Relaxed crystal structures

CsMnCl3 (P63/mmc), relaxed in r2SCAN+U:
{"group": "P6_3/mmc", "cell": {"a": 7.33, "c": 6.274}, "sites": [["Mn", "2a", 0, 0, 0], ["Cs", "2d", "1/3", "2/3", 0.75], ["Cl", "6h", 0.1581, 0.3162, 0.25]]}
